Relaxed structures from a DFT study of C on Si's site next to interstitial Cu in Si (Fd-3m)

They can include metastable forms and reference structures, such as a clean host or a free molecule. Learned potentials proposed many of the starting structures, and made any amorphous part.

A periodic cell (CCuSi215, charge -1), relaxed in HSE06:
217
Lattice="16.3327 0 0 0 0 16.3327 0 -16.3327 0" pbc="T T T"
Si 0.566 -15.674 0.6
Si 14.269 -13.045 0.6
Si 6.113 -15.66 0.685
Si 11.574 -15.678 0.675
Si 3.387 -12.942 0.678
Si 8.849 -12.947 0.684
Si 0.669 -10.224 0.677
Si 6.122 -10.222 0.684
Si 11.569 -10.237 0.68
Si 3.389 -7.489 0.684
Si 8.839 -7.504 0.687
Si 14.283 -7.497 0.685
Si 0.664 -4.761 0.684
Si 6.106 -4.772 0.687
Si 11.552 -4.787 0.697
Si 8.824 -2.058 0.697
Si 3.374 -2.041 0.68
Si 14.266 -2.036 0.675
Si 4.751 -14.296 2.041
Si 10.216 -14.309 2.033
Si 15.643 -14.301 2.038
Si 2.032 -11.578 2.043
Si 7.486 -11.58 2.042
Si 12.932 -11.639 1.993
Si 4.759 -8.852 2.039
Si 10.206 -8.868 2.043
Si 15.647 -8.86 2.041
Si 2.03 -6.125 2.042
Si 7.475 -6.135 2.046
Si 4.743 -3.404 2.043
Si 15.634 -3.394 2.033
Si 1.971 -0.678 1.993
Si 12.921 -6.14 2.052
Si 10.194 -3.416 2.055
Si 7.47 -0.69 2.052
Si 12.904 -0.706 2.06
Si 3.362 -15.661 3.374
Si 8.853 -15.665 3.396
Si 14.278 -15.665 3.401
Si 0.67 -12.94 3.403
Si 6.12 -12.941 3.403
Si 11.565 -12.947 3.4
Si 3.397 -10.213 3.399
Si 8.841 -10.221 3.408
Si 14.283 -10.249 3.374
Si 0.67 -7.49 3.403
Si 6.116 -7.495 3.408
Si 11.562 -7.504 3.41
Si 3.39 -4.77 3.408
Si 8.835 -4.776 3.414
Si 14.279 -4.757 3.396
Si 11.552 -2.058 3.426
Si 0.664 -2.046 3.4
Si 6.106 -2.049 3.41
Si 2.032 -14.299 4.764
Si 7.497 -14.3 4.753
Si 12.925 -14.302 4.769
Si 4.759 -11.574 4.763
Si 10.207 -11.58 4.764
Si 15.645 -11.579 4.764
Si 2.037 -8.852 4.763
Si 7.48 -8.856 4.769
Si 12.93 -8.871 4.756
Si 4.755 -6.13 4.769
Si 10.203 -6.136 4.774
Si 15.644 -6.114 4.753
Si 2.03 -3.404 4.764
Si 7.475 -3.407 4.774
Si 12.921 -3.413 4.779
Si 4.739 -0.68 4.756
Si 10.198 -0.69 4.779
Si 15.641 -0.686 4.769
Si 0.673 -15.659 6.13
Si 6.141 -15.66 6.109
Si 11.565 -15.66 6.136
Si 3.399 -12.936 6.123
Si 8.846 -12.941 6.129
Si 14.284 -12.938 6.131
Si 0.675 -10.212 6.123
Si 6.119 -10.216 6.131
Si 11.566 -10.222 6.127
Si 3.395 -7.492 6.131
Si 8.841 -7.495 6.134
Si 14.283 -7.47 6.109
Si 0.67 -4.765 6.129
Si 6.116 -4.77 6.134
Si 11.562 -4.772 6.143
Si 3.389 -2.045 6.127
Si 8.839 -2.049 6.143
Si 14.283 -2.046 6.136
Si 4.792 -14.292 7.457
Si 10.208 -14.296 7.499
Si 15.651 -14.293 7.492
Si 2.03 -11.581 7.491
Si 7.487 -11.574 7.49
Si 12.928 -11.572 7.493
Si 4.755 -8.855 7.494
Si 10.211 -8.852 7.491
Si 15.651 -8.819 7.458
Si 2.037 -6.124 7.49
Si 7.48 -6.13 7.494
Si 12.93 -6.117 7.51
Si 4.759 -3.4 7.491
Si 10.206 -3.404 7.507
Si 15.647 -3.402 7.499
Si 2.038 -0.683 7.493
Si 7.494 -0.68 7.51
Si 12.926 -0.685 7.503
Si 3.445 -15.655 8.804
Si 14.289 -10.167 8.806
Si 8.875 -15.661 8.888
Si 14.29 -15.654 8.86
Si 0.673 -12.938 8.865
Si 6.127 -12.936 8.851
Si 11.572 -12.942 8.863
Si 3.393 -10.217 8.856
Si 8.85 -10.213 8.852
Si 0.675 -7.484 8.851
Si 6.119 -7.492 8.855
Si 11.566 -7.489 8.861
Si 3.397 -4.76 8.852
Si 8.841 -4.77 8.859
Si 14.283 -4.735 8.888
Si 0.669 -2.039 8.863
Si 6.122 -2.045 8.86
Si 11.569 -2.041 8.876
Si 2.07 -14.329 10.179
Si 7.485 -14.299 10.218
Si 12.92 -14.313 10.233
Si 4.759 -11.581 10.22
Si 10.207 -11.578 10.217
Si 15.615 -11.543 10.182
Si 2.03 -8.852 10.22
Si 7.487 -8.852 10.213
Si 12.928 -8.854 10.211
Si 4.759 -6.124 10.213
Si 10.207 -6.125 10.219
Si 15.645 -6.125 10.218
Si 2.032 -3.404 10.217
Si 7.486 -3.404 10.219
Si 4.757 -0.683 10.211
Si 15.631 -0.69 10.233
Si 12.932 -3.354 10.278
Si 10.257 -0.678 10.278
Si 0.71 -15.692 11.54
Si 14.252 -12.904 11.542
Si 6.119 -15.659 11.577
Si 3.384 -12.938 11.577
Si 8.847 -12.94 11.579
Si 0.672 -10.227 11.577
Si 6.127 -10.212 11.575
Si 11.572 -10.224 11.58
Si 3.399 -7.484 11.575
Si 8.846 -7.49 11.58
Si 14.284 -7.492 11.577
Si 0.67 -4.764 11.579
Si 6.121 -4.765 11.58
Si 11.565 -4.761 11.586
Si 3.387 -2.039 11.58
Si 8.849 -2.046 11.586
Si 11.649 -15.674 11.684
Si 14.27 -1.961 11.684
Si 0.137 -13.477 12.113
Si 4.757 -14.293 12.931
Si 10.211 -14.301 12.94
Si 7.485 -11.579 12.937
Si 10.208 -8.86 12.935
Si 15.651 -8.853 12.931
Si 4.792 -8.819 12.931
Si 2.031 -6.125 12.937
Si 7.497 -6.114 12.938
Si 12.925 -6.13 12.941
Si 4.751 -3.403 12.935
Si 10.217 -3.394 12.948
Si 15.643 -3.399 12.939
Si 7.481 -0.686 12.941
Si 12.92 -11.594 12.952
Si 2.068 -11.543 12.967
Si 2.017 -0.69 12.951
Si 13.058 -0.552 13.224
Cu 15.168 -14.759 13.41
Si 3.39 -15.654 14.292
Si 8.849 -15.665 14.304
Si 11.649 -13.045 14.313
Si 0.708 -12.903 14.331
Si 6.119 -12.938 14.298
Si 3.444 -10.167 14.293
Si 8.875 -10.249 14.299
Si 14.29 -10.221 14.292
Si 0.673 -7.492 14.298
Si 6.14 -7.47 14.299
Si 11.565 -7.497 14.299
Si 8.853 -4.757 14.303
Si 14.278 -4.762 14.304
Si 3.362 -4.735 14.299
Si 0.565 -1.961 14.312
Si 6.113 -2.046 14.299
Si 11.575 -2.036 14.316
C 14.043 -15.899 14.539
Si 13.058 -14.584 15.524
Si 15.359 -0.551 15.523
Si 1.971 -3.354 15.65
Si 2.017 -14.313 15.662
Si 7.481 -14.302 15.657
Si 4.757 -11.572 15.654
Si 10.256 -11.639 15.65
Si 15.63 -11.594 15.662
Si 2.038 -8.854 15.654
Si 7.494 -8.871 15.652
Si 12.926 -8.865 15.656
Si 4.739 -6.117 15.652
Si 10.198 -6.14 15.661
Si 15.641 -6.13 15.657
Si 7.47 -3.413 15.661
Si 12.904 -3.421 15.678
Si 4.746 -0.685 15.656
Si 10.19 -0.706 15.678

A periodic cell (CCuSi215, net moment 1 μB), relaxed in HSE06:
217
Lattice="16.3327 0 0 0 0 16.3327 0 -16.3327 0" pbc="T T T"
Si 0.68 -15.652 0.685
Si 11.569 -15.652 0.681
Si 6.124 -15.628 0.705
Si 3.408 -12.925 0.69
Si 8.85 -12.932 0.679
Si 14.287 -12.927 0.687
Si 0.705 -10.209 0.705
Si 6.125 -10.208 0.688
Si 11.545 -10.207 0.705
Si 3.4 -7.483 0.679
Si 8.843 -7.49 0.69
Si 14.296 -7.489 0.687
Si 0.681 -4.764 0.681
Si 6.126 -4.788 0.705
Si 11.57 -4.763 0.685
Si 3.406 -2.045 0.687
Si 8.844 -2.037 0.687
Si 14.292 -2.041 0.682
Si 10.209 -14.292 2.042
Si 15.655 -14.287 2.047
Si 7.491 -11.574 2.041
Si 12.924 -11.567 2.047
Si 4.759 -8.841 2.041
Si 15.659 -8.848 2.047
Si 2.041 -6.124 2.043
Si 12.928 -6.129 2.047
Si 4.766 -3.409 2.047
Si 10.204 -3.405 2.047
Si 15.652 -3.402 2.044
Si 2.046 -0.677 2.047
Si 7.485 -0.674 2.047
Si 12.931 -0.681 2.044
Si 4.77 -14.249 2.082
Si 2.084 -11.563 2.082
Si 10.166 -8.852 2.082
Si 7.481 -6.167 2.082
Si 3.409 -15.642 3.405
Si 8.846 -15.647 3.405
Si 14.292 -15.649 3.407
Si 0.691 -12.924 3.405
Si 11.565 -12.928 3.405
Si 14.292 -10.208 3.404
Si 0.685 -7.487 3.405
Si 11.559 -7.492 3.405
Si 3.405 -4.768 3.405
Si 8.841 -4.774 3.405
Si 14.291 -4.766 3.407
Si 0.684 -2.041 3.407
Si 6.125 -2.041 3.404
Si 11.567 -2.042 3.407
Si 6.132 -12.864 3.458
Si 3.469 -10.201 3.458
Si 8.781 -10.215 3.458
Si 6.118 -7.552 3.458
Si 7.483 -14.282 4.757
Si 12.926 -14.287 4.766
Si 2.091 -14.242 4.764
Si 10.2 -11.566 4.757
Si 15.656 -11.567 4.763
Si 2.051 -8.85 4.757
Si 12.927 -8.848 4.763
Si 10.159 -6.174 4.764
Si 4.767 -6.133 4.757
Si 15.657 -6.129 4.766
Si 2.046 -3.407 4.766
Si 7.485 -3.406 4.763
Si 12.918 -3.415 4.768
Si 4.766 -0.677 4.763
Si 10.204 -0.676 4.766
Si 15.665 -0.667 4.768
Si 4.965 -11.369 4.916
Si 7.286 -9.047 4.916
C 6.125 -10.208 6.046
Si 0.711 -15.622 6.121
Si 6.125 -15.644 6.12
Si 11.538 -15.621 6.126
Si 3.483 -12.85 6.112
Si 8.775 -12.857 6.112
Si 14.292 -12.927 6.124
Si 0.689 -10.208 6.121
Si 11.561 -10.207 6.12
Si 3.475 -7.557 6.112
Si 8.768 -7.566 6.112
Si 14.291 -7.489 6.124
Si 0.712 -4.794 6.126
Si 6.126 -4.772 6.121
Si 11.54 -4.793 6.121
Si 3.406 -2.041 6.124
Si 8.844 -2.042 6.124
Si 14.292 -2.041 6.125
Si 7.267 -11.35 7.254
Si 4.982 -9.065 7.253
Si 4.749 -14.29 7.474
Si 15.655 -14.29 7.483
Si 10.157 -14.239 7.481
Si 2.043 -11.585 7.474
Si 12.926 -11.565 7.481
Si 15.658 -8.851 7.481
Si 10.207 -8.831 7.474
Si 2.093 -6.176 7.481
Si 7.502 -6.126 7.474
Si 12.928 -6.126 7.483
Si 4.768 -3.407 7.481
Si 10.207 -3.405 7.483
Si 15.667 -3.417 7.481
Si 2.043 -0.678 7.483
Si 7.482 -0.675 7.481
Si 12.916 -0.666 7.481
Si 3.401 -15.651 8.845
Si 8.838 -15.64 8.838
Si 14.288 -15.649 8.842
Si 0.682 -12.932 8.845
Si 6.098 -12.88 8.777
Si 11.557 -12.921 8.838
Si 3.452 -10.235 8.777
Si 8.798 -10.181 8.777
Si 14.291 -10.208 8.842
Si 0.693 -7.495 8.838
Si 6.152 -7.535 8.777
Si 11.568 -7.483 8.845
Si 3.413 -4.776 8.838
Si 8.849 -4.764 8.845
Si 14.295 -4.766 8.842
Si 0.683 -2.045 8.842
Si 6.125 -2.041 8.842
Si 11.567 -2.038 8.842
Cu 6.123 -10.206 9.093
Si 2.025 -14.308 10.207
Si 12.923 -14.285 10.201
Si 7.476 -14.248 10.16
Si 10.166 -11.558 10.16
Si 15.656 -11.568 10.202
Si 2.085 -8.857 10.16
Si 12.927 -8.848 10.202
Si 4.775 -6.167 10.16
Si 10.225 -6.107 10.207
Si 15.66 -6.131 10.201
Si 2.048 -3.41 10.201
Si 7.485 -3.406 10.202
Si 12.935 -3.398 10.204
Si 4.765 -0.677 10.202
Si 10.202 -0.673 10.201
Si 15.648 -0.685 10.204
Si 4.678 -11.655 10.255
Si 7.572 -8.761 10.255
Si 6.125 -15.628 11.543
Si 8.844 -12.926 11.548
Si 0.705 -10.208 11.543
Si 11.546 -10.208 11.543
Si 3.407 -7.49 11.548
Si 6.125 -4.787 11.543
Si 0.671 -15.662 11.573
Si 11.567 -15.65 11.564
Si 3.346 -12.986 11.638
Si 14.289 -12.926 11.564
Si 6.125 -10.208 11.593
Si 14.294 -7.489 11.565
Si 8.904 -7.429 11.638
Si 0.683 -4.765 11.564
Si 11.579 -4.754 11.573
Si 3.407 -2.044 11.565
Si 8.844 -2.039 11.564
Si 14.292 -2.041 11.569
Si 10.204 -14.286 12.921
Si 15.647 -14.289 12.931
Si 7.495 -11.577 12.928
Si 12.92 -11.564 12.918
Si 15.663 -8.851 12.918
Si 4.756 -8.838 12.928
Si 2.047 -6.129 12.92
Si 12.936 -6.126 12.931
Si 4.769 -3.413 12.918
Si 10.207 -3.397 12.931
Si 15.654 -3.404 12.928
Si 2.044 -0.686 12.931
Si 7.482 -0.669 12.918
Si 12.929 -0.679 12.928
Si 4.77 -14.311 12.952
Si 2.022 -11.562 12.952
Si 10.229 -8.853 12.952
Si 7.48 -6.104 12.952
Si 3.402 -15.663 14.306
Si 14.289 -15.651 14.292
Si 8.844 -15.649 14.286
Si 0.67 -12.931 14.306
Si 6.126 -12.928 14.295
Si 11.567 -12.927 14.286
Si 3.405 -10.207 14.295
Si 8.845 -10.209 14.294
Si 14.292 -10.208 14.291
Si 0.684 -7.489 14.286
Si 6.124 -7.488 14.295
Si 11.581 -7.484 14.306
Si 3.406 -4.766 14.286
Si 8.849 -4.752 14.306
Si 14.294 -4.764 14.292
Si 0.682 -2.044 14.292
Si 6.125 -2.041 14.291
Si 11.569 -2.039 14.292
Si 2.044 -14.289 15.661
Si 7.487 -14.291 15.654
Si 12.929 -14.288 15.652
Si 4.767 -11.566 15.656
Si 10.208 -11.57 15.654
Si 15.656 -11.565 15.671
Si 12.927 -8.851 15.671
Si 2.042 -8.846 15.654
Si 7.484 -8.849 15.656
Si 4.763 -6.125 15.654
Si 10.207 -6.126 15.661
Si 15.654 -6.127 15.652
Si 2.045 -3.404 15.652
Si 7.482 -3.406 15.671
Si 12.93 -3.403 15.653
Si 4.768 -0.677 15.671
Si 10.205 -0.679 15.652
Si 15.653 -0.68 15.653

A periodic cell (CCuSi215, charge +1), relaxed in HSE06:
217
Lattice="16.3327 0 0 0 0 16.3327 0 -16.3327 0" pbc="T T T"
Si 6.125 -15.652 0.678
Si 11.566 -15.651 0.678
Si 0.692 -15.65 0.669
Si 3.403 -12.934 0.679
Si 8.843 -12.934 0.678
Si 14.279 -12.935 0.668
Si 0.676 -10.211 0.685
Si 6.125 -10.214 0.679
Si 11.564 -10.213 0.675
Si 3.403 -7.483 0.686
Si 8.843 -7.501 0.669
Si 14.29 -7.486 0.68
Si 0.68 -4.763 0.681
Si 11.566 -4.764 0.679
Si 6.129 -4.745 0.679
Si 3.406 -2.038 0.679
Si 8.845 -2.034 0.675
Si 14.291 -2.04 0.681
Si 4.765 -14.292 2.042
Si 10.206 -14.292 2.041
Si 15.652 -14.292 2.042
Si 2.043 -11.573 2.044
Si 7.486 -11.574 2.042
Si 12.928 -11.573 2.039
Si 4.766 -8.851 2.043
Si 10.205 -8.851 2.04
Si 15.652 -8.846 2.042
Si 2.041 -6.123 2.044
Si 7.486 -6.128 2.042
Si 12.93 -6.123 2.039
Si 4.766 -3.396 2.047
Si 10.206 -3.396 2.036
Si 15.652 -3.401 2.042
Si 2.043 -0.677 2.041
Si 7.486 -0.677 2.042
Si 12.928 -0.678 2.042
Si 3.405 -15.651 3.405
Si 8.846 -15.652 3.405
Si 14.279 -15.65 3.414
Si 0.692 -12.935 3.415
Si 6.128 -12.934 3.406
Si 11.569 -12.934 3.404
Si 3.407 -10.213 3.408
Si 8.846 -10.214 3.404
Si 14.296 -10.211 3.398
Si 0.681 -7.486 3.404
Si 6.128 -7.501 3.415
Si 11.568 -7.483 3.398
Si 3.405 -4.764 3.404
Si 14.291 -4.763 3.403
Si 8.842 -4.745 3.405
Si 0.68 -2.04 3.402
Si 6.126 -2.034 3.409
Si 11.566 -2.038 3.405
Si 2.068 -14.292 4.79
Si 7.486 -14.293 4.77
Si 12.903 -14.296 4.791
Si 4.772 -11.576 4.773
Si 10.21 -11.571 4.763
Si 15.655 -11.573 4.766
Si 2.042 -8.85 4.764
Si 7.487 -8.878 4.789
Si 12.94 -8.841 4.754
Si 4.766 -6.13 4.765
Si 10.21 -6.109 4.752
Si 15.654 -6.123 4.764
Si 2.041 -3.403 4.763
Si 7.486 -3.378 4.787
Si 12.931 -3.399 4.763
Si 4.762 -0.678 4.768
Si 10.202 -0.68 4.772
Si 15.651 -0.677 4.765
Si 0.683 -15.651 6.128
Si 6.129 -15.656 6.133
Si 8.868 -12.948 6.128
Si 14.289 -12.934 6.125
Si 0.686 -10.213 6.13
Si 11.586 -10.211 6.107
Si 3.404 -7.493 6.127
Si 8.838 -7.465 6.105
Si 14.296 -7.483 6.126
Si 0.682 -4.764 6.127
Si 6.123 -4.761 6.124
Si 11.567 -4.754 6.127
Si 3.401 -2.042 6.123
Si 14.289 -2.038 6.128
Si 11.525 -15.658 6.169
Si 3.444 -12.927 6.167
Si 6.129 -10.255 6.174
Si 8.842 -2.002 6.166
Si 10.266 -8.777 7.427
Si 4.821 -14.301 7.543
Si 15.652 -14.292 7.488
Si 2.05 -11.576 7.495
Si 7.521 -11.638 7.538
Si 12.931 -11.571 7.483
Si 4.766 -8.862 7.488
Si 15.653 -8.851 7.488
Si 2.043 -6.13 7.489
Si 7.485 -6.119 7.487
Si 12.942 -6.109 7.484
Si 4.759 -3.405 7.482
Si 10.203 -3.393 7.49
Si 15.657 -3.396 7.488
Si 2.046 -0.678 7.484
Si 12.922 -0.68 7.492
Si 10.134 -14.311 7.56
Si 7.476 -0.626 7.552
Si 14.288 -15.652 8.847
Si 11.566 -12.948 8.825
Si 14.29 -10.214 8.847
Si 8.93 -10.148 8.763
Si 6.113 -7.484 8.836
Si 3.401 -4.761 8.845
Si 8.845 -4.759 8.849
Si 0.686 -2.034 8.849
Si 6.119 -2.045 8.841
Si 3.41 -15.656 8.851
Si 0.683 -12.934 8.85
Si 3.451 -10.256 8.852
Si 0.692 -7.501 8.85
Si 11.589 -7.465 8.855
Si 14.289 -4.745 8.851
Si 11.527 -2.001 8.851
Si 8.654 -15.498 9.04
Si 6.331 -13.191 9.054
C 7.486 -14.366 10.208
Si 2.048 -14.293 10.209
Si 12.923 -14.293 10.207
Si 4.815 -11.639 10.244
Si 10.156 -11.638 10.173
Si 15.652 -11.574 10.208
Cu 7.486 -11.335 10.208
Si 2.066 -8.878 10.209
Si 12.905 -8.878 10.207
Si 7.486 -8.814 10.208
Si 4.764 -6.119 10.208
Si 10.207 -6.119 10.208
Si 15.652 -6.128 10.208
Si 2.065 -3.378 10.209
Si 7.486 -3.396 10.208
Si 12.907 -3.378 10.208
Si 15.652 -0.677 10.208
Si 4.829 -0.626 10.199
Si 10.142 -0.626 10.217
Si 6.317 -15.498 11.377
Si 8.64 -13.191 11.363
Si 0.683 -15.652 11.569
Si 11.561 -15.656 11.565
Si 3.405 -12.948 11.591
Si 14.288 -12.934 11.566
Si 11.52 -10.255 11.564
Si 0.682 -10.214 11.569
Si 3.382 -7.465 11.561
Si 8.858 -7.483 11.581
Si 14.279 -7.501 11.566
Si 6.126 -4.759 11.567
Si 11.57 -4.761 11.571
Si 0.682 -4.745 11.565
Si 3.444 -2.002 11.565
Si 8.852 -2.045 11.575
Si 14.285 -2.034 11.568
Si 6.041 -10.149 11.652
Si 4.837 -14.311 12.856
Si 10.15 -14.301 12.873
Si 15.652 -14.292 12.928
Si 2.04 -11.571 12.933
Si 7.45 -11.639 12.879
Si 12.921 -11.576 12.921
Si 10.206 -8.862 12.928
Si 15.651 -8.851 12.928
Si 2.03 -6.109 12.932
Si 7.486 -6.119 12.93
Si 12.928 -6.13 12.927
Si 4.768 -3.393 12.926
Si 10.212 -3.405 12.934
Si 15.647 -3.396 12.928
Si 2.049 -0.68 12.925
Si 12.926 -0.678 12.932
Si 7.495 -0.626 12.865
Si 4.705 -8.777 12.988
Si 3.446 -15.658 14.247
Si 11.527 -12.927 14.249
Si 8.842 -10.255 14.243
Si 6.129 -2.002 14.25
Si 8.843 -15.656 14.283
Si 14.288 -15.651 14.289
Si 0.682 -12.934 14.291
Si 6.103 -12.948 14.288
Si 3.385 -10.211 14.309
Si 14.286 -10.213 14.286
Si 0.675 -7.483 14.29
Si 6.133 -7.465 14.312
Si 11.567 -7.493 14.29
Si 3.404 -4.754 14.289
Si 8.848 -4.761 14.292
Si 14.29 -4.764 14.289
Si 0.682 -2.038 14.288
Si 11.57 -2.042 14.293
Si 2.069 -14.296 15.625
Si 7.485 -14.293 15.646
Si 12.904 -14.292 15.626
Si 10.199 -11.576 15.644
Si 7.484 -8.878 15.628
Si 7.485 -3.378 15.629
Si 4.769 -0.68 15.644
Si 10.21 -0.678 15.648
Si 4.761 -11.571 15.654
Si 15.649 -11.573 15.65
Si 12.929 -8.85 15.652
Si 2.031 -8.841 15.662
Si 4.762 -6.109 15.664
Si 10.205 -6.13 15.651
Si 15.65 -6.123 15.653
Si 2.04 -3.399 15.653
Si 12.93 -3.403 15.653
Si 15.652 -0.677 15.651

A periodic cell (CCuSi215, charge +1), relaxed in HSE06:
217
Lattice="16.3327 0 0 0 0 16.3327 0 -16.3327 0" pbc="T T T"
Si 0.68 -15.653 0.684
Si 11.569 -15.653 0.68
Si 6.124 -15.629 0.705
Si 3.407 -12.926 0.691
Si 8.851 -12.934 0.679
Si 14.286 -12.928 0.688
Si 0.704 -10.209 0.706
Si 6.125 -10.208 0.687
Si 11.546 -10.208 0.705
Si 3.399 -7.482 0.679
Si 8.843 -7.49 0.691
Si 14.296 -7.488 0.687
Si 0.68 -4.763 0.681
Si 6.125 -4.787 0.706
Si 11.57 -4.763 0.685
Si 3.405 -2.047 0.688
Si 8.845 -2.036 0.687
Si 14.291 -2.042 0.682
Si 10.209 -14.293 2.041
Si 15.654 -14.288 2.046
Si 7.492 -11.575 2.038
Si 12.924 -11.568 2.049
Si 4.758 -8.841 2.038
Si 15.658 -8.848 2.049
Si 2.04 -6.123 2.042
Si 12.928 -6.128 2.045
Si 4.765 -3.409 2.049
Si 10.205 -3.405 2.045
Si 15.652 -3.402 2.044
Si 2.045 -0.679 2.045
Si 7.484 -0.674 2.049
Si 12.931 -0.681 2.044
Si 4.768 -14.25 2.082
Si 2.083 -11.565 2.082
Si 10.167 -8.851 2.082
Si 7.482 -6.166 2.082
Si 14.292 -15.651 3.406
Si 3.408 -15.645 3.404
Si 8.849 -15.648 3.406
Si 0.689 -12.925 3.404
Si 11.565 -12.932 3.406
Si 14.291 -10.208 3.406
Si 0.685 -7.484 3.406
Si 11.561 -7.492 3.404
Si 3.401 -4.768 3.406
Si 8.841 -4.772 3.404
Si 14.291 -4.765 3.406
Si 0.682 -2.041 3.406
Si 6.125 -2.042 3.406
Si 11.567 -2.042 3.406
Si 6.134 -12.865 3.457
Si 3.468 -10.199 3.457
Si 8.782 -10.217 3.457
Si 6.115 -7.552 3.457
Si 7.482 -14.284 4.76
Si 12.927 -14.289 4.765
Si 2.086 -14.248 4.758
Si 10.2 -11.565 4.76
Si 15.655 -11.569 4.764
Si 2.049 -8.851 4.76
Si 12.928 -8.847 4.764
Si 10.164 -6.169 4.758
Si 4.768 -6.133 4.76
Si 15.655 -6.128 4.766
Si 2.044 -3.406 4.766
Si 7.486 -3.405 4.764
Si 12.918 -3.414 4.767
Si 4.764 -0.678 4.764
Si 10.205 -0.678 4.765
Si 15.664 -0.669 4.767
Si 4.957 -11.377 4.919
Si 7.294 -9.04 4.918
Si 0.708 -15.625 6.121
Si 6.124 -15.646 6.123
Si 11.543 -15.626 6.124
Si 3.476 -12.856 6.105
Si 8.789 -12.873 6.115
Si 14.291 -12.928 6.124
Si 0.687 -10.209 6.123
C 6.125 -10.208 6.05
Si 11.563 -10.207 6.123
Si 8.773 -7.56 6.105
Si 3.46 -7.544 6.115
Si 14.291 -7.488 6.124
Si 0.707 -4.79 6.125
Si 6.126 -4.77 6.123
Si 11.542 -4.791 6.121
Si 3.405 -2.042 6.124
Si 8.845 -2.042 6.124
Si 14.291 -2.042 6.124
Si 7.28 -11.362 7.225
Si 4.971 -9.053 7.225
Si 4.742 -14.288 7.468
Si 15.654 -14.291 7.482
Si 10.166 -14.249 7.489
Si 2.045 -11.591 7.468
Si 12.927 -11.566 7.482
Si 15.655 -8.85 7.482
Si 10.205 -8.825 7.468
Si 2.084 -6.167 7.489
Si 7.508 -6.127 7.468
Si 12.929 -6.125 7.482
Si 4.767 -3.406 7.482
Si 10.208 -3.404 7.482
Si 15.664 -3.415 7.482
Si 2.042 -0.679 7.482
Si 7.483 -0.678 7.482
Si 12.918 -0.668 7.482
Si 3.4 -15.653 8.845
Si 14.289 -15.65 8.843
Si 8.838 -15.644 8.841
Si 0.679 -12.933 8.845
Si 6.089 -12.878 8.778
Si 11.56 -12.921 8.84
Si 3.455 -10.244 8.778
Si 8.796 -10.173 8.777
Si 14.291 -10.208 8.842
Si 0.689 -7.495 8.841
Si 6.16 -7.537 8.777
Si 11.57 -7.483 8.845
Si 3.412 -4.773 8.841
Si 8.85 -4.762 8.846
Si 14.294 -4.766 8.843
Si 0.683 -2.044 8.843
Si 6.125 -2.042 8.842
Si 11.567 -2.039 8.843
Cu 6.124 -10.211 9.082
Si 2.024 -14.309 10.206
Si 12.925 -14.286 10.204
Si 7.481 -14.242 10.161
Si 10.159 -11.564 10.161
Si 15.653 -11.569 10.202
Si 2.09 -8.852 10.161
Si 12.929 -8.847 10.202
Si 4.769 -6.174 10.161
Si 10.225 -6.108 10.206
Si 15.658 -6.13 10.204
Si 2.046 -3.408 10.204
Si 7.486 -3.404 10.202
Si 12.934 -3.398 10.205
Si 4.764 -0.679 10.202
Si 10.203 -0.675 10.204
Si 15.647 -0.686 10.205
Si 4.68 -11.654 10.269
Si 7.569 -8.764 10.267
Si 6.123 -15.628 11.538
Si 0.705 -10.209 11.538
Si 11.544 -10.207 11.538
Si 6.126 -4.788 11.539
Si 0.67 -15.663 11.575
Si 11.569 -15.652 11.566
Si 3.344 -12.989 11.639
Si 8.845 -12.928 11.554
Si 14.29 -12.928 11.566
Si 6.124 -10.208 11.602
Si 3.405 -7.488 11.554
Si 14.292 -7.488 11.566
Si 8.904 -7.428 11.639
Si 0.681 -4.764 11.566
Si 11.579 -4.754 11.575
Si 3.405 -2.043 11.566
Si 8.845 -2.04 11.566
Si 14.291 -2.042 11.57
Si 10.206 -14.289 12.923
Si 15.647 -14.29 12.933
Si 7.497 -11.58 12.933
Si 12.918 -11.566 12.915
Si 15.664 -8.85 12.915
Si 4.752 -8.835 12.933
Si 2.043 -6.126 12.924
Si 12.935 -6.126 12.933
Si 4.767 -3.415 12.915
Si 10.207 -3.398 12.933
Si 15.653 -3.404 12.93
Si 2.043 -0.686 12.933
Si 7.483 -0.668 12.915
Si 12.929 -0.68 12.93
Si 4.772 -14.312 12.951
Si 2.021 -11.561 12.951
Si 10.228 -8.855 12.951
Si 7.477 -6.105 12.951
Si 3.401 -15.664 14.307
Si 8.844 -15.651 14.286
Si 14.289 -15.652 14.293
Si 0.669 -12.932 14.307
Si 6.125 -12.929 14.297
Si 11.568 -12.927 14.286
Si 3.403 -10.208 14.298
Si 8.846 -10.208 14.297
Si 14.291 -10.208 14.288
Si 0.682 -7.489 14.287
Si 6.124 -7.486 14.298
Si 11.581 -7.484 14.307
Si 3.406 -4.765 14.287
Si 8.849 -4.752 14.307
Si 14.293 -4.764 14.293
Si 0.68 -2.044 14.293
Si 6.125 -2.041 14.288
Si 11.569 -2.039 14.293
Si 2.043 -14.289 15.662
Si 7.487 -14.292 15.655
Si 12.929 -14.289 15.652
Si 4.766 -11.567 15.658
Si 10.209 -11.571 15.655
Si 15.654 -11.565 15.671
Si 12.928 -8.851 15.671
Si 2.04 -8.845 15.655
Si 7.484 -8.849 15.658
Si 4.762 -6.124 15.655
Si 10.206 -6.127 15.662
Si 15.654 -6.127 15.652
Si 2.044 -3.404 15.652
Si 7.481 -3.405 15.671
Si 12.93 -3.403 15.653
Si 4.768 -0.679 15.671
Si 10.206 -0.679 15.652
Si 15.652 -0.681 15.653
